Relaxed structures: amorphous Al54Si38B8 oxide

A learned potential made each cell by melting and quenching, and DFT then relaxed it at 0 K.

A cell of the glass, with its volume free (Al21B3O64Si14), relaxed in r2SCAN+rVV10:
102
Lattice="10.693 0 0 0 10.693 0 0 0 10.693" pbc="T T T"
Si 10.248 7.306 0.028
O 3.62 2.762 0.07
O 1.277 2.038 0.419
O 7.112 3.896 0.417
O 9.521 8.595 0.597
O 5.8 6.698 0.995
O 7.083 10.64 1.228
O 0.381 6.638 1.328
O 2.278 4.598 1.419
Al 6.344 4.95 1.549
Al 8.162 9.181 1.487
Si 4.223 2.872 1.648
Al 2.241 6.412 1.649
O 5.347 1.762 1.653
Al 1.298 3.114 1.847
O 4.823 4.308 1.981
O 3.534 7.576 2.012
O 4.986 9.346 2.041
Si 5.252 7.746 2.253
Al 5.703 0.272 2.422
O 1.541 9.87 2.353
O 7.127 8.084 2.546
O 9.197 10.285 2.513
O 10.601 4.351 2.561
O 2.94 2.478 2.705
Al 3.146 9.418 2.721
Al 0.219 0.115 2.814
O 0.407 1.87 2.796
Si 10.651 5.975 2.794
O 7.233 5.203 3.11
O 8.657 2.44 3.328
O 3.983 0.252 3.357
O 1.429 6.444 3.405
O 9.417 6.689 3.469
Al 8.536 0.737 3.669
Al 7.718 6.893 3.745
O 5.222 7.085 3.78
Al 10.337 3.102 3.886
O 6.743 0.67 3.967
Si 3.368 1.571 4.107
Al 7.818 3.811 4.079
O 3.072 8.677 4.333
O 4.694 2.405 4.494
O 10.158 0.339 4.582
O 1.131 3.414 4.759
Si 4.187 7.705 4.895
O 9.263 4.092 5.037
Si 6.026 1.766 5.132
Al 1.46 7.173 5.075
O 6.904 3.074 5.325
O 0.526 8.629 5.264
O 2.611 1.146 5.444
O 7.38 7.505 5.382
O 3.215 6.673 5.647
Si 10.593 9.987 5.813
O 0.736 5.833 5.929
O 5.197 8.526 5.92
Si 1.187 4.293 6.102
B 6.559 8.232 6.096
O 5.754 0.838 6.378
O 9.09 9.781 6.421
Al 9.032 3.706 6.757
O 2.629 4.196 6.807
O 0.74 10.672 6.986
Al 2.332 0.607 7.099
O 8.455 2.09 7.239
O 0.117 3.517 7.155
Al 3.325 5.731 7.174
O 6.845 9.04 7.244
O 5.071 5.526 7.281
Al 5.336 10.195 7.306
O 8.401 5.012 7.631
O 3.573 10.123 7.694
Si 8.441 9.251 7.758
O 2.474 6.831 8.216
O 8.899 7.871 8.298
O 2.151 1.69 8.621
Si 8.702 1.524 8.693
Al 0.729 2.934 8.736
Si 5.602 5.051 8.697
Al 8.476 6.252 8.749
O 6.406 3.64 8.842
O 8.348 10.532 8.844
O 5.57 10.576 9.076
O 6.622 6.356 9.234
O 10.076 1.977 9.298
O 1.492 4.254 9.448
B 1.896 6.974 9.418
Al 3.996 9.785 9.433
O 0.704 7.655 9.618
O 4.581 8.169 9.735
O 7.487 1.824 9.844
O 4.451 5.028 9.781
B 6.967 3.168 9.995
Si 5.971 7.549 10.204
Al 6.939 10.624 10.163
Si 2.532 1.56 10.263
O 9.243 6.126 10.285
Al 2.847 4.67 10.379
O 7.046 8.721 10.436
O 3.116 0.083 10.518
O 2.504 6.482 10.561

A cell of the glass, with its volume free (Al19B3O61Si14), relaxed in r2SCAN+rVV10:
97
Lattice="10.3314 0 0 0 10.3314 0 0 0 10.3314" pbc="T T T"
O 3.621 4.258 0.025
O 3.143 1.628 0.255
Al 1.972 4.824 0.274
Al 7.498 2.519 0.572
O 5.402 6.527 0.598
B 6.562 7.185 0.585
Al 0.675 7.487 0.598
Al 4.498 2.883 0.741
O 7.413 0.469 0.917
O 8.244 4.112 0.923
B 3.551 0.75 1.27
O 1.45 3.247 1.266
O 1.265 5.925 1.41
O 7.609 6.777 1.359
O 4.767 1.16 1.742
O 2.775 10.1 1.737
Si 8.148 5.373 1.899
O 0.87 8.302 2.149
O 5.833 9.075 2.108
O 4.903 3.84 2.158
Al 6.345 0.458 2.346
O 7.006 2.337 2.367
Si 2.29 8.85 2.627
Si 1.425 2.732 2.818
O 3.529 7.795 2.751
O 9.338 5.815 2.871
O 0.619 1.303 2.999
Si 6.174 3.587 3.037
Al 0.7 5.7 3.063
O 7.077 4.973 3.164
Si 5.041 8.305 3.24
O 2.852 2.631 3.484
O 0.517 3.884 3.662
O 6.808 0.257 4.083
O 6.011 7.269 4.144
O 1.868 9.501 4.156
Si 0.606 0.297 4.271
O 1.58 6.272 4.416
O 4.577 9.273 4.468
O 5.844 3.221 4.592
O 9.527 9.987 4.625
Al 7.523 6.092 4.74
O 3.869 4.912 4.805
O 8.696 2.265 4.921
Al 3.875 3.126 4.851
Al 9.689 3.682 5.015
Al 8.182 0.623 5.115
O 8.911 7.126 5.149
Al 5.573 0.13 5.398
O 4.351 1.382 5.432
O 8.229 4.56 5.441
Si 2.796 5.897 5.433
O 1.143 1.14 5.555
Al 7.193 3.001 5.77
O 3.536 7.382 5.788
Al 5.324 7.607 5.814
Al 2.44 8.834 5.839
O 6.414 6.186 6.263
O 0.865 8.264 6.328
O 6.944 1.211 6.396
O 2.916 2.942 6.374
Si 9.817 7.474 6.412
O 0.254 3.412 6.59
O 5.647 9.115 6.698
Si 3.402 1.461 6.86
Si 0.728 1.845 6.938
O 2.264 5.514 6.874
O 3.126 10.082 6.883
O 6.559 3.584 7.349
O 10.079 6.009 7.446
O 9.74 1.069 7.462
Al 1.003 4.716 7.62
Si 6.452 5.227 7.634
O 8.8 7.967 7.617
O 4.578 1.355 7.998
O 1.88 1.652 8.08
Al 4.71 9.763 8.126
O 5.058 5.546 8.271
Al 6.295 1.913 8.425
O 7.703 5.675 8.58
Si 8.979 6.668 8.594
O 6.206 0.082 8.992
Si 9.324 0.986 9.043
O 3.886 8.507 9.001
O 8.066 2.041 9.185
O 1.198 4.01 9.21
O 8.794 9.836 9.362
B 2.758 7.903 9.472
O 2.766 6.482 9.676
Al 4.374 5.763 9.803
Al 1.584 2.276 9.874
O 1.622 8.505 9.865
O 5.919 2.712 10.045
O 9.701 6.816 9.992
O 6.863 8.212 10.045
Si 7.304 9.742 9.983
O 0.112 1.42 10.07

A cell of the glass, with its volume free (Al19B3O61Si14), relaxed in r2SCAN+rVV10:
97
Lattice="10.8637 0 0 0 10.8637 0 0 0 10.8637" pbc="T T T"
Si 1.132 0.993 0.267
Al 6.471 2.877 0.318
Al 9.571 6.481 0.316
O 9.553 8.192 0.341
O 4.706 2.981 0.44
Al 6.432 7.224 0.59
O 1.814 2.396 0.713
Si 8.404 9.252 0.67
O 10.449 0.983 0.756
Si 3.345 6.619 0.77
Al 3.098 3.521 0.946
O 6.888 8.831 0.977
O 4.888 6.77 1.131
O 1.934 10.709 1.089
O 10.738 5.6 1.156
O 7.941 6.344 1.348
O 2.845 5.217 1.54
O 2.423 7.751 1.474
O 7.358 2.169 1.612
O 8.743 9.968 2.154
Al 9.997 0.356 2.259
Al 2.121 0.088 2.747
O 9.238 3.68 2.741
Al 10.397 4.924 2.661
Si 8.159 2.53 2.956
O 3.322 3.407 3.024
Si 7.835 6.443 2.973
Si 2.349 8.045 3.05
O 3.04 9.508 3.335
O 0.511 0.326 3.429
Al 2.675 5.082 3.4
O 6.693 5.356 3.396
O 3.43 1.065 3.456
O 9.112 1.278 3.487
O 7.377 7.838 3.515
Al 7.373 9.569 3.463
O 5.888 10.388 3.477
O 9.359 6.139 3.61
O 0.836 8.192 3.608
O 0.903 4.727 3.762
B 3.539 2.387 3.945
O 3.094 6.83 3.86
O 7.101 2.893 4.153
Al 4.368 10.494 4.157
Si 6.857 4.4 4.686
Al 10.392 1.012 4.862
O 8.041 9.834 5.08
O 3.787 2.539 5.243
O 0.782 2.33 5.31
O 2.796 4.978 5.284
Al 0.523 8.564 5.251
Al 9.422 6.044 5.407
Al 1.065 4.209 5.514
O 8.109 4.935 5.56
O 10.548 10.107 5.667
O 5.615 4.393 5.753
O 9.781 7.789 5.797
O 3.811 10.272 5.771
O 9.276 1.661 6.028
Al 3.163 6.618 6.054
Si 9.111 9.328 6.094
O 1.964 8.114 6.153
O 10.728 5.29 6.354
B 1.525 2.11 6.492
Al 3.729 3.848 6.479
O 4.319 7.813 6.604
Si 3.34 9.086 6.723
O 1.965 3.332 6.957
O 1.658 0.914 7.057
Al 6.338 3.923 7.318
Si 9.043 2.16 7.495
O 7.323 2.413 7.635
O 3.281 5.524 7.553
O 8.815 9.35 7.68
O 4.788 3.368 7.872
O 7.244 5.185 7.945
O 9.783 3.439 8.033
O 2.784 9.71 8.113
O 6.873 0.152 8.272
Al 10.392 5.009 8.259
Si 2.347 0.384 8.48
O 9.296 0.961 8.541
B 6.696 1.46 8.541
Si 8.373 10.515 8.72
O 1.012 5.476 8.907
O 3.587 1.229 8.967
Si 2.597 5.378 9.053
Al 4.306 2.699 9.475
Si 7.547 5.491 9.463
O 9.233 5.758 9.516
O 1.165 0.543 9.565
O 6.114 1.949 9.648
O 3.069 4.012 9.826
O 6.867 6.88 9.843
O 3.079 6.579 10.048
O 8.382 10.246 10.274
O 7.175 4.289 10.465

A cell of the glass, with its volume free (Al21B3O64Si14), relaxed in r2SCAN+rVV10:
102
Lattice="10.6998 0 0 0 10.6998 0 0 0 10.6998" pbc="T T T"
O 1.061 1.296 0.22
O 5.07 0.141 0.596
Al 0.246 8.258 0.609
Si 4.835 9.162 0.69
Al 0.474 2.856 0.881
O 3.379 5.441 1.12
Al 7.761 8.683 1.158
O 3.389 8.799 1.277
O 9.608 9.235 1.335
O 7.585 10.638 1.312
Al 9.275 0.399 1.39
O 8.486 7.017 1.365
Si 7.829 5.497 1.465
O 6.03 8.49 1.464
O 9.636 2.139 1.603
O 1.629 3.564 1.866
O 6.32 5.325 1.947
Al 6.121 0.753 2.05
O 6.774 2.436 2.158
O 1.013 8.396 2.186
Si 2.847 4.488 2.354
O 8.819 4.605 2.379
Al 8.434 2.966 2.57
Si 2.53 8.849 2.683
O 4.143 3.665 2.82
Al 5.807 3.915 2.808
O 2.499 10.421 3.127
O 9.978 0.177 3.176
Al 10.013 9.017 3.212
O 4.75 1.196 3.33
O 2.335 5.418 3.544
O 8.275 8.612 3.547
O 6.377 10.339 3.515
Si 3.274 0.893 3.904
O 3.103 8.038 3.904
O 2.326 2.11 4.163
O 8.609 2.235 4.256
O 6.702 3.99 4.317
Si 6.941 9.05 4.339
Si 9.6 0.921 4.592
O 0.241 8.624 4.608
Al 2.838 6.529 4.704
O 5.944 7.827 4.687
Al 5.687 0.574 4.933
Si 7.427 3.069 5.376
O 3.949 0.361 5.467
O 0.021 1.647 5.55
O 8.999 10.445 5.457
Al 1.598 2.611 5.606
O 6.523 1.809 5.799
O 1.355 6.588 5.816
O 9.42 6.868 5.847
O 6.598 9.911 5.8
O 4.144 6.302 5.859
Si 0.117 7.726 5.902
O 1.437 4.239 5.984
Si 5.522 7.06 6.075
O 6.89 6.239 6.417
O 8.238 3.755 6.557
B 1.066 5.354 6.586
O 2.147 1.532 6.861
Si 8.266 6.908 6.949
Al 7.972 10.259 6.89
Si 3.296 0.427 7.072
Al 10.588 1.334 7.323
O 0.153 8.482 7.297
O 7.968 8.468 7.425
O 5.343 7.927 7.538
O 2.825 9.634 7.454
O 8.869 0.883 7.652
O 0.463 5.57 7.753
O 4.365 0.875 8.176
O 0.179 2.76 8.219
Al 7.885 4.31 8.204
O 8.543 6.033 8.312
Al 1.41 9.064 8.328
O 0.636 0.128 8.355
O 6.226 4.028 8.502
Al 6.64 8.672 8.743
O 6.886 10.468 8.69
Al 4.029 7.606 8.779
O 2.261 7.538 8.879
Al 8.09 1.33 9.19
O 8.741 3.045 9.162
B 10.157 3.28 9.213
Al 1.221 6.021 9.24
Al 5.402 0.518 9.489
B 5.784 3.296 9.521
O 2.469 4.868 9.499
O 6.415 1.988 9.743
O 4.673 6.282 9.663
O 4.919 8.961 9.721
Si 0.361 0.277 9.942
O 7.754 8.172 10.024
Al 8.749 6.641 10.088
O 9.43 0.498 10.215
O 0.894 9.421 10.165
O 4.736 3.64 10.319
O 10.654 3.921 10.286
Si 3.842 5.055 10.314
O 10.594 6.88 10.252
O 7.962 5.158 10.567

A cell of the glass, with its volume free (Al19B3O61Si14), relaxed in r2SCAN+rVV10:
97
Lattice="10.8225 0 0 0 10.8225 0 0 0 10.8225" pbc="T T T"
Al 2.08 2.887 0.044
Si 9.956 10.056 0.009
Al 7.455 5.301 0.22
O 6.498 1.047 0.266
O 4.007 2.923 0.323
Al 4.514 4.598 0.331
O 8.757 4.127 0.472
Al 10.563 4.431 0.461
O 2.957 10.02 0.592
Al 0.544 7.501 0.65
O 1.567 4.401 0.859
Si 7.204 10.578 0.877
O 8.83 10.768 0.898
O 0.123 9.189 1.028
O 1.776 1.531 1.076
O 2.243 7.257 1.183
Si 2.489 0.291 1.694
Al 2.568 5.595 1.735
O 7.062 5.117 2.013
O 4.283 5.195 1.996
Al 8.451 3.993 2.262
O 10.103 4.784 2.353
O 6.693 10.303 2.356
O 0.074 7.164 2.478
O 3.777 0.458 2.703
O 6.01 2.185 2.661
O 1.645 10.275 2.83
Al 0.637 8.821 3.03
Al 5.667 5.367 3.146
Al 5.554 0.474 3.183
O 1.692 5.299 3.305
Si 0.104 5.771 3.358
O 8.61 2.852 3.487
B 5.653 2.711 3.849
O 5.618 6.957 3.798
Al 3.171 9.899 3.862
O 2.323 8.276 4.032
O 4.924 9.594 4.029
O 5.646 4.005 4.232
O 10.275 9.001 4.237
O 9.13 0.493 4.541
O 2.816 3.034 4.515
O 5.209 1.579 4.688
Si 9.057 2.083 4.811
Si 5.469 8.218 4.775
Al 2.139 4.538 4.92
O 10.624 5.701 4.932
O 10.61 2.594 5.222
Al 3.559 1.708 5.298
Si 9.842 10.091 5.32
O 2.826 10.817 5.38
Si 2.723 7.595 5.527
O 2.593 6.03 5.641
O 6.768 8.547 5.634
O 4.253 7.983 5.835
O 8.107 2.343 6.072
O 0.341 10.681 6.062
O 8.587 6.838 6.482
O 1.803 8.507 6.51
O 8.963 9.477 6.523
Si 1.76 10.135 6.544
Al 9.983 5.896 6.613
Si 0.153 3.101 6.706
O 1.567 3.949 6.667
Si 7.911 8.261 6.735
O 3.544 2.042 7.003
O 9.776 4.165 7.118
Al 8.253 3.182 7.56
Al 3.022 3.6 7.711
O 0.25 1.986 7.852
O 7.101 4.415 7.874
O 4.366 4.643 7.974
O 0.095 6.343 8.028
O 2.182 10.616 7.989
O 7.327 8.352 8.25
Al 3.123 1.124 8.442
Si 5.739 4.071 8.604
O 8.768 2.241 8.943
O 5.541 2.492 8.864
O 2.499 2.657 9.136
Si 10.278 1.872 9.3
B 0.38 6.656 9.263
O 4.12 0.374 9.725
O 1.293 7.623 9.697
Si 7.787 8.309 9.796
O 3.939 8.728 9.758
O 10.62 0.392 9.907
O 9.347 8.864 9.894
O 6.007 4.658 10.22
O 0.163 2.975 10.308
Al 2.984 7.383 10.312
B 3.703 9.938 10.267
Al 5.156 1.75 10.376
O 3.49 5.747 10.396
O 7.763 6.832 10.411
O 10.635 6.102 10.503
O 6.898 9.305 10.708

A cell of the glass, with its volume free (Al21B3O64Si14), relaxed in r2SCAN+rVV10:
102
Lattice="11.0653 0 0 0 11.0653 0 0 0 11.0653" pbc="T T T"
Al 0.644 5.576 0
O 6.788 6.248 0.041
Al 6.581 2.699 0.125
Si 0.272 8.657 0.477
O 10.014 0.372 0.767
Al 5.366 7.102 0.86
O 5.198 2.134 1.002
O 7.749 3.791 0.959
O 0.53 7.107 0.998
O 7.996 9.787 1.016
Al 9.512 3.486 1.072
O 10.442 4.979 1.102
Si 4.904 0.563 1.168
O 3.403 0.072 1.52
O 5.729 8.593 1.563
Al 7.183 5.363 1.686
O 10.762 9.217 1.892
Al 10.221 6.448 2.053
Si 6.802 9.664 2.108
O 5.988 0.012 2.223
O 8.475 6.51 2.208
Si 10.623 10.805 2.195
O 5.591 6.022 2.322
O 1.018 0.329 2.438
O 9.904 2.598 2.47
Si 2.551 11.014 2.889
O 9.612 0.119 3.363
O 7.601 4.595 3.556
O 7.338 9.382 3.59
O 2.551 9.576 3.621
Si 9.42 1.707 3.702
O 3.104 1.114 3.846
O 10.352 6.39 3.784
Al 8.376 6.172 4.032
O 7.887 1.971 4.053
Al 5.372 6.536 4.071
O 5.581 3.029 4.508
Si 7.154 3.32 4.565
O 4.831 8.22 4.575
O 6.995 6.982 4.664
O 10.398 2.038 4.948
Al 3.134 8.578 4.907
B 10.508 5.748 5.016
Al 6.577 8.703 4.969
O 4.607 5.528 5.194
Al 2.69 1.605 5.384
O 0.475 5.039 5.372
Al 4.481 3.894 5.503
O 9.241 5.86 5.642
O 2.314 7.17 5.646
O 2.757 3.355 5.668
O 1.322 0.586 5.971
O 7.724 3.698 6.035
Si 10.998 1.45 6.31
Al 1.304 4.053 6.48
O 6.989 9.203 6.538
O 2.631 9.328 6.553
O 3.616 1.014 6.791
Al 8.529 4.877 7.001
O 9.988 0.536 7.116
O 0.544 2.657 7.141
Si 2.02 7.821 7.095
O 5.038 3.262 7.155
Al 2.308 10.843 7.347
O 0.503 7.747 7.607
Si 4.364 1.934 7.946
O 10.049 4.796 7.85
Al 7.884 9.105 7.95
O 9.629 9.491 8.015
O 1.406 4.867 8.101
O 7.193 5.277 8.148
B 10.281 10.733 8.184
Al 5.719 4.335 8.418
O 2.977 7.501 8.38
O 0.718 10.537 8.42
O 5.587 1.001 8.453
B 0.064 5.255 8.47
O 8.456 7.521 8.691
O 4.191 5.268 8.831
Al 10.246 7.91 8.787
O 3.265 2.636 8.881
O 5.684 7.434 8.862
O 3.033 10.768 8.983
Si 4.206 6.92 9.247
Al 2.739 4.242 9.294
O 7.331 10.135 9.327
Al 7.135 6.601 9.384
O 9.793 0.317 9.503
O 10.97 6.146 9.542
Si 6.243 0.254 9.709
O 6.046 3.424 9.772
Si 1.698 10.673 9.827
O 10.21 8.656 10.414
O 1.146 1.002 10.471
O 7.379 1.139 10.592
Si 10.637 1.277 10.57
O 10.14 2.765 10.678
Al 8.535 10.683 10.734
O 1.999 4.641 10.763
O 4.007 7.03 10.84
O 5.148 10.875 10.774
O 1.532 9.468 10.916
